Relaxed structures: P6/mmm TaB2(0001) on Pm-3m VRh3(111)

3 cells of TaB2(0001) on 1 of VRh3(111), with [01-10] along [10-1]; the film is strained by −0.1% and −0.1% in the plane and +0.3% along its normal. The learned potential PET-MAD placed the film on the substrate, for up to three pairs of terminations. DFT then relaxed up to 6 Å on each side of the interface, with the rest of the substrate held and the rest of the film rigid, and the same atoms of each slab alone.

The interface (24 B, 18 Rh, 12 Ta and 6 V atoms), relaxed in r2SCAN+rVV10:
60
Lattice="5.3306 0 0 -2.6653 4.6164 0 0 0 38.4" pbc="T T F"
Rh 0.001 1.569 6.931
Rh -1.319 3.835 6.928
Rh 1.304 3.842 6.929
V 2.668 1.541 7.087
V -0.008 3.082 8.951
Rh 1.324 0.768 9.086
Rh 4 0.769 9.086
Rh 2.662 3.086 9.086
Rh 2.666 0.004 11.249
Rh 1.334 2.305 11.249
Rh 3.993 2.308 11.25
V 0.005 0.003 11.307
Rh 0.011 1.539 13.422
V 2.658 1.534 13.359
Rh -1.34 3.836 13.418
Rh 1.32 3.862 13.42
Rh 1.353 0.722 15.586
Rh 3.994 0.826 15.594
V 0.074 3.083 15.648
Rh 2.616 3.075 15.582
V 5.233 0.024 17.642
Rh 1.351 2.24 17.779
Rh -1.331 2.513 17.801
Rh 2.755 0.059 17.855
Ta 3.622 1.522 20.046
Ta 0.927 3.147 20.046
Ta 1.002 0.018 20.06
B 4.516 0.026 21.645
B 0.072 1.569 21.62
B 1.848 1.571 21.631
B -0.821 3.101 21.643
B 2.735 3.102 21.613
B 2.738 0.028 21.658
Ta 0.953 0.032 23.301
Ta 3.62 1.573 23.309
Ta 0.955 3.106 23.305
B 2.732 0.032 24.947
B 4.509 0.032 24.947
B 0.067 1.571 24.947
B 1.844 1.571 24.947
B -0.821 3.11 24.947
B 2.732 3.11 24.947
Ta 0.956 0.032 26.607
Ta 3.621 1.571 26.607
Ta 0.956 3.11 26.607
B 2.732 0.032 28.249
B 4.509 0.031 28.25
B 0.066 1.57 28.249
B 1.843 1.57 28.25
B -0.822 3.109 28.25
B 2.732 3.109 28.249
Ta 0.956 0.029 29.887
Ta 3.621 1.568 29.887
Ta 0.956 3.107 29.887
B 2.734 0.03 31.519
B 4.51 0.029 31.518
B 0.068 1.569 31.519
B 1.845 1.567 31.518
B -0.82 3.106 31.518
B 2.734 3.108 31.519

The strained slab of P6/mmm TaB2(0001) alone (24 B and 12 Ta atoms), relaxed in r2SCAN+rVV10:
36
Lattice="5.3306 0 0 -2.6653 4.6164 0 0 0 25.6" pbc="T T F"
Ta 0.971 0.043 7.122
Ta 3.637 1.582 7.122
Ta 0.971 3.121 7.122
B 2.748 0.043 8.631
B 4.525 0.043 8.631
B 0.083 1.582 8.631
B 1.86 1.582 8.631
B -0.806 3.12 8.631
B 2.748 3.121 8.631
Ta 0.972 0.043 10.299
Ta 3.637 1.582 10.299
Ta 0.972 3.121 10.299
B 2.748 0.043 11.952
B 4.525 0.043 11.952
B 0.083 1.582 11.952
B 1.86 1.582 11.952
B -0.805 3.121 11.952
B 2.748 3.121 11.952
Ta 0.972 0.043 13.612
Ta 3.637 1.582 13.612
Ta 0.972 3.121 13.612
B 2.748 0.043 15.255
B 4.524 0.042 15.255
B 0.082 1.581 15.255
B 1.859 1.581 15.255
B -0.806 3.12 15.255
B 2.748 3.12 15.255
Ta 0.972 0.04 16.893
Ta 3.637 1.579 16.893
Ta 0.971 3.118 16.893
B 2.75 0.041 18.525
B 4.526 0.04 18.524
B 0.084 1.58 18.525
B 1.861 1.579 18.524
B -0.804 3.117 18.524
B 2.749 3.119 18.525

The interface (24 B, 18 Rh, 12 Ta and 6 V atoms), relaxed in r2SCAN+rVV10:
60
Lattice="5.3306 0 0 -2.6653 4.6164 0 0 0 38.4" pbc="T T F"
Rh 0.001 1.569 7.073
Rh -1.319 3.835 7.071
Rh 1.304 3.842 7.071
V 2.668 1.541 7.23
V -0.008 3.082 9.094
Rh 1.324 0.768 9.229
Rh 4 0.769 9.229
Rh 2.662 3.086 9.229
V 0.005 0.003 11.45
Rh 2.666 0.004 11.391
Rh 1.334 2.305 11.392
Rh 3.993 2.308 11.392
Rh -0.003 1.535 13.55
Rh 1.336 3.852 13.549
V 2.666 1.539 13.608
Rh -1.334 3.849 13.552
Rh 1.335 0.77 15.718
Rh 3.999 0.77 15.721
Rh 2.668 3.076 15.718
V 0.006 3.074 15.764
Rh -1.325 2.313 17.844
Rh 1.327 2.312 17.844
Rh 0 4.609 17.845
V 5.328 0.002 18.413
B 1.778 0 19.86
B -0.887 1.544 19.864
B 0.886 1.543 19.864
B -1.776 3.077 19.86
B 1.772 3.078 19.864
B 0.885 4.614 19.864
Ta 0.002 0 21.537
Ta 2.666 1.539 21.544
Ta -0.004 3.08 21.551
B 1.776 0.003 23.166
B -0.887 1.539 23.166
B 0.886 1.535 23.165
B 1.779 3.083 23.165
B 3.551 3.078 23.166
B 0.889 4.615 23.165
Ta 0.001 0 24.819
Ta 2.666 1.539 24.819
Ta 0.001 3.078 24.819
B 1.778 0 26.478
B 3.554 0 26.478
B -0.888 1.539 26.478
B 0.889 1.539 26.478
B -1.776 3.078 26.478
B 1.778 3.078 26.478
Ta 2.666 1.537 28.137
Ta 0.001 3.076 28.137
Ta -2.665 4.615 28.137
B 3.552 0 29.802
B 0.887 1.538 29.802
B 4.442 1.537 29.802
B 1.776 3.076 29.802
B 3.552 3.077 29.802
B -0.889 4.615 29.802
Ta 2.665 1.537 31.355
Ta 0 3.076 31.355
Ta 2.665 4.615 31.355

The strained slab of P6/mmm TaB2(0001) alone (24 B and 12 Ta atoms), relaxed in r2SCAN+rVV10:
36
Lattice="5.3306 0 0 -2.6653 4.6164 0 0 0 25.6" pbc="T T F"
B 3.557 0.003 7.073
B -0.887 1.538 7.072
B 0.892 1.541 7.073
B -1.774 3.08 7.073
B 1.778 3.076 7.072
B -0.887 4.615 7.072
Ta 0.002 0.001 8.727
Ta 2.668 1.54 8.727
Ta 0.002 3.078 8.727
B 1.779 0 10.337
B 3.556 0.001 10.337
B -0.886 1.539 10.337
B 0.891 1.54 10.337
B -1.774 3.079 10.337
B 1.779 3.078 10.337
Ta 0.002 0.001 11.988
Ta 2.668 1.54 11.988
Ta 0.002 3.078 11.988
B 1.779 0.001 13.647
B 3.556 0.001 13.647
B -0.886 1.54 13.647
B 0.891 1.54 13.647
B -1.775 3.078 13.647
B 1.779 3.078 13.647
Ta 2.667 1.538 15.306
Ta 0.002 3.077 15.306
Ta -2.663 4.615 15.306
B 3.554 0 16.971
B -0.887 1.538 16.971
B 0.888 1.539 16.971
B -1.777 3.078 16.971
B 1.778 3.076 16.971
B -0.887 4.615 16.971
Ta 2.667 1.538 18.524
Ta 0.002 3.077 18.524
Ta -2.664 4.616 18.524
